Relaxed structures from a DFT study of the reaction NH3 → NH2* + H* (dissociative adsorption) on bare Mo(110)

They can include metastable forms and reference structures, such as a clean host or a free molecule. Learned potentials proposed many of the starting structures, and made any amorphous part.

A slab (H3Mo64N), relaxed in r2SCAN+rVV10 with the first 32 atoms held:
68
Lattice="10.8912 0 0 -3.6304 10.2683 0 0 0 22.5" pbc="T T F"
Mo 0.908 1.284 6
Mo 3.63 1.284 6
Mo 6.353 1.284 6
Mo 9.076 1.284 6
Mo 0 3.851 6
Mo 2.723 3.851 6
Mo 5.446 3.851 6
Mo 8.168 3.851 6
Mo -0.908 6.418 6
Mo 1.815 6.418 6
Mo 4.538 6.418 6
Mo 7.261 6.418 6
Mo -1.815 8.985 6
Mo 0.908 8.985 6
Mo 3.63 8.985 6
Mo 6.353 8.985 6
Mo 0 0 8.223
Mo 2.723 0 8.223
Mo 5.446 0 8.223
Mo 8.168 0 8.223
Mo -0.908 2.567 8.223
Mo 1.815 2.567 8.223
Mo 4.538 2.567 8.223
Mo 7.261 2.567 8.223
Mo -1.815 5.134 8.223
Mo 0.908 5.134 8.223
Mo 3.63 5.134 8.223
Mo 6.353 5.134 8.223
Mo -2.723 7.701 8.223
Mo 0 7.701 8.223
Mo 2.723 7.701 8.223
Mo 5.446 7.701 8.223
Mo 3.629 1.283 10.449
Mo 5.446 3.852 10.448
Mo 0.904 1.283 10.452
Mo 6.337 1.295 10.46
Mo 9.076 1.282 10.45
Mo 2.739 3.839 10.46
Mo 0 3.852 10.45
Mo 8.171 3.851 10.453
Mo -0.908 6.418 10.455
Mo 1.814 6.417 10.45
Mo 4.537 6.421 10.452
Mo 7.259 6.416 10.455
Mo -1.814 8.987 10.456
Mo 0.908 8.982 10.453
Mo 3.632 8.985 10.45
Mo 6.353 8.985 10.454
Mo 8.168 0.001 12.591
Mo 10.886 0.002 12.59
Mo -0.907 2.567 12.59
Mo 1.806 2.561 12.567
Mo 7.271 2.575 12.566
Mo -1.811 5.134 12.59
Mo 0.908 5.134 12.591
Mo 3.634 5.145 12.567
Mo 6.362 5.148 12.581
Mo -2.723 7.701 12.591
Mo 0.002 7.697 12.59
Mo 2.722 7.701 12.59
Mo 5.443 7.705 12.59
Mo -0.918 10.255 12.582
Mo 1.811 10.256 12.566
Mo 4.538 2.567 12.721
N 4.57 2.542 15.014
H 5.353 1.986 15.346
H 3.717 2.137 15.387
H 4.672 3.481 15.387

A slab (H3Mo64N), relaxed in r2SCAN+rVV10 with the first 32 atoms held:
68
Lattice="10.8912 0 0 -3.6304 10.2683 0 0 0 22.5" pbc="T T F"
Mo 0.908 1.284 6
Mo 3.63 1.284 6
Mo 6.353 1.284 6
Mo 9.076 1.284 6
Mo 0 3.851 6
Mo 2.723 3.851 6
Mo 5.446 3.851 6
Mo 8.168 3.851 6
Mo -0.908 6.418 6
Mo 1.815 6.418 6
Mo 4.538 6.418 6
Mo 7.261 6.418 6
Mo -1.815 8.985 6
Mo 0.908 8.985 6
Mo 3.63 8.985 6
Mo 6.353 8.985 6
Mo 0 0 8.223
Mo 2.723 0 8.223
Mo 5.446 0 8.223
Mo 8.168 0 8.223
Mo -0.908 2.567 8.223
Mo 1.815 2.567 8.223
Mo 4.538 2.567 8.223
Mo 7.261 2.567 8.223
Mo -1.815 5.134 8.223
Mo 0.908 5.134 8.223
Mo 3.63 5.134 8.223
Mo 6.353 5.134 8.223
Mo -2.723 7.701 8.223
Mo 0 7.701 8.223
Mo 2.723 7.701 8.223
Mo 5.446 7.701 8.223
Mo 0.906 1.283 10.448
Mo 6.353 1.283 10.45
Mo 2.723 3.852 10.448
Mo 8.169 3.852 10.45
Mo 0.909 8.986 10.449
Mo 3.615 1.295 10.46
Mo 9.072 1.283 10.453
Mo 0.016 3.84 10.46
Mo 5.448 3.851 10.453
Mo -0.909 6.417 10.45
Mo 1.814 6.422 10.453
Mo 4.537 6.415 10.455
Mo 7.261 6.417 10.454
Mo -1.815 8.983 10.453
Mo 3.631 8.984 10.456
Mo 6.355 8.987 10.455
Mo 5.444 0.001 12.589
Mo 8.165 0.002 12.59
Mo 4.548 2.575 12.568
Mo 7.261 2.569 12.588
Mo 9.974 2.561 12.569
Mo -1.814 5.135 12.589
Mo 0.91 5.146 12.567
Mo 3.638 5.148 12.581
Mo 6.357 5.135 12.591
Mo -0.001 7.702 12.589
Mo 2.723 7.706 12.59
Mo 5.449 7.699 12.592
Mo 8.168 7.697 12.592
Mo -0.911 10.257 12.568
Mo 7.25 10.256 12.58
Mo 1.815 2.567 12.72
N 1.834 2.553 15.014
H 2.635 2.027 15.351
H 0.994 2.117 15.383
H 1.899 3.495 15.385

A slab (H3Mo64N), relaxed in r2SCAN+rVV10 with the first 32 atoms held:
68
Lattice="10.8912 0 0 -3.6304 10.2683 0 0 0 22.5" pbc="T T F"
Mo 0.908 1.284 6
Mo 3.63 1.284 6
Mo 6.353 1.284 6
Mo 9.076 1.284 6
Mo 0 3.851 6
Mo 2.723 3.851 6
Mo 5.446 3.851 6
Mo 8.168 3.851 6
Mo -0.908 6.418 6
Mo 1.815 6.418 6
Mo 4.538 6.418 6
Mo 7.261 6.418 6
Mo -1.815 8.985 6
Mo 0.908 8.985 6
Mo 3.63 8.985 6
Mo 6.353 8.985 6
Mo 0 0 8.223
Mo 2.723 0 8.223
Mo 5.446 0 8.223
Mo 8.168 0 8.223
Mo -0.908 2.567 8.223
Mo 1.815 2.567 8.223
Mo 4.538 2.567 8.223
Mo 7.261 2.567 8.223
Mo -1.815 5.134 8.223
Mo 0.908 5.134 8.223
Mo 3.63 5.134 8.223
Mo 6.353 5.134 8.223
Mo -2.723 7.701 8.223
Mo 0 7.701 8.223
Mo 2.723 7.701 8.223
Mo 5.446 7.701 8.223
Mo 8.183 3.848 10.448
Mo -0.002 3.852 10.449
Mo 4.534 6.417 10.442
Mo 3.636 8.984 10.439
Mo 0.904 1.289 10.456
Mo 3.616 1.285 10.455
Mo 6.347 1.297 10.467
Mo 9.07 1.295 10.451
Mo 2.725 3.841 10.454
Mo 5.461 3.839 10.463
Mo -0.906 6.418 10.457
Mo 1.812 6.417 10.45
Mo 7.261 6.419 10.459
Mo -1.813 8.98 10.453
Mo 0.911 8.983 10.457
Mo 6.356 8.986 10.452
Mo 6.361 5.171 12.543
Mo 1.832 10.202 12.541
Mo 10.881 0.008 12.579
Mo 1.819 2.575 12.6
Mo 9.963 2.573 12.586
Mo -1.809 5.129 12.587
Mo 0.912 5.13 12.585
Mo 3.63 5.141 12.576
Mo -2.703 7.712 12.586
Mo -0.01 7.702 12.593
Mo 2.739 7.682 12.589
Mo 5.436 7.71 12.585
Mo -0.901 10.261 12.608
Mo 4.543 10.257 12.58
Mo 7.255 2.525 12.689
Mo 4.552 2.609 12.705
H 3.079 1.656 13.722
N 5.925 2.55 14.387
H 5.965 1.729 14.984
H 5.882 3.364 14.993

A slab (H3Mo64N), relaxed in r2SCAN+rVV10 with the first 32 atoms held:
68
Lattice="10.8912 0 0 -3.6304 10.2683 0 0 0 22.5" pbc="T T F"
Mo 0.908 1.284 6
Mo 3.63 1.284 6
Mo 6.353 1.284 6
Mo 9.076 1.284 6
Mo 0 3.851 6
Mo 2.723 3.851 6
Mo 5.446 3.851 6
Mo 8.168 3.851 6
Mo -0.908 6.418 6
Mo 1.815 6.418 6
Mo 4.538 6.418 6
Mo 7.261 6.418 6
Mo -1.815 8.985 6
Mo 0.908 8.985 6
Mo 3.63 8.985 6
Mo 6.353 8.985 6
Mo 0 0 8.223
Mo 2.723 0 8.223
Mo 5.446 0 8.223
Mo 8.168 0 8.223
Mo -0.908 2.567 8.223
Mo 1.815 2.567 8.223
Mo 4.538 2.567 8.223
Mo 7.261 2.567 8.223
Mo -1.815 5.134 8.223
Mo 0.908 5.134 8.223
Mo 3.63 5.134 8.223
Mo 6.353 5.134 8.223
Mo -2.723 7.701 8.223
Mo 0 7.701 8.223
Mo 2.723 7.701 8.223
Mo 5.446 7.701 8.223
Mo 1.807 6.419 10.436
Mo 0.912 8.982 10.441
Mo 3.632 8.984 10.448
Mo 0.896 1.289 10.453
Mo 3.626 1.294 10.468
Mo 6.348 1.293 10.457
Mo 9.075 1.284 10.451
Mo 0.006 3.842 10.45
Mo 2.733 3.84 10.47
Mo 8.173 3.848 10.453
Mo 5.464 3.852 10.451
Mo -0.909 6.416 10.452
Mo 4.535 6.419 10.457
Mo 7.268 6.417 10.452
Mo -1.814 8.984 10.46
Mo 6.354 8.985 10.455
Mo -0.914 10.219 12.541
Mo 10.882 0.001 12.588
Mo 7.266 2.543 12.579
Mo -0.88 2.555 12.592
Mo 0.922 5.135 12.582
Mo 6.381 5.113 12.608
Mo 9.078 5.124 12.585
Mo 3.623 5.197 12.553
Mo 0.01 7.689 12.583
Mo 2.712 7.713 12.585
Mo 5.451 7.709 12.584
Mo 8.149 7.681 12.586
Mo 1.82 10.253 12.58
Mo 4.54 10.26 12.591
Mo 4.521 2.504 12.715
Mo 1.801 2.605 12.682
H 4.936 4.273 13.646
N 3.121 2.399 14.377
H 3.126 1.553 14.938
H 3.09 3.188 15.016

A slab (H3Mo64N), relaxed in r2SCAN+rVV10 with the first 32 atoms held:
68
Lattice="10.8912 0 0 -3.6304 10.2683 0 0 0 22.5" pbc="T T F"
Mo 0.908 1.284 6
Mo 3.63 1.284 6
Mo 6.353 1.284 6
Mo 9.076 1.284 6
Mo 0 3.851 6
Mo 2.723 3.851 6
Mo 5.446 3.851 6
Mo 8.168 3.851 6
Mo -0.908 6.418 6
Mo 1.815 6.418 6
Mo 4.538 6.418 6
Mo 7.261 6.418 6
Mo -1.815 8.985 6
Mo 0.908 8.985 6
Mo 3.63 8.985 6
Mo 6.353 8.985 6
Mo 0 0 8.223
Mo 2.723 0 8.223
Mo 5.446 0 8.223
Mo 8.168 0 8.223
Mo -0.908 2.567 8.223
Mo 1.815 2.567 8.223
Mo 4.538 2.567 8.223
Mo 7.261 2.567 8.223
Mo -1.815 5.134 8.223
Mo 0.908 5.134 8.223
Mo 3.63 5.134 8.223
Mo 6.353 5.134 8.223
Mo -2.723 7.701 8.223
Mo 0 7.701 8.223
Mo 2.723 7.701 8.223
Mo 5.446 7.701 8.223
Mo 0.893 1.286 10.447
Mo 9.076 1.282 10.449
Mo 1.81 6.419 10.44
Mo 0.91 8.984 10.44
Mo 3.615 1.295 10.463
Mo 6.35 1.293 10.454
Mo 0.006 3.839 10.451
Mo 2.728 3.837 10.466
Mo 5.459 3.849 10.454
Mo 8.171 3.846 10.455
Mo -0.911 6.417 10.45
Mo 4.535 6.42 10.457
Mo 7.259 6.423 10.453
Mo -1.814 8.984 10.46
Mo 3.633 8.986 10.451
Mo 6.352 8.985 10.456
Mo 3.612 5.201 12.54
Mo -0.914 10.23 12.543
Mo 8.165 0.005 12.585
Mo 10.884 0.005 12.585
Mo -0.889 2.563 12.585
Mo 7.257 2.559 12.599
Mo -1.806 5.126 12.579
Mo 0.903 5.145 12.58
Mo 6.346 5.14 12.608
Mo 0.011 7.692 12.585
Mo 2.705 7.722 12.589
Mo 5.455 7.699 12.593
Mo 8.147 7.69 12.586
Mo 1.815 10.261 12.576
Mo 4.522 2.525 12.705
Mo 1.82 2.609 12.687
H 5.996 3.476 13.722
N 3.149 2.584 14.386
H 3.19 1.771 14.992
H 3.11 3.406 14.982
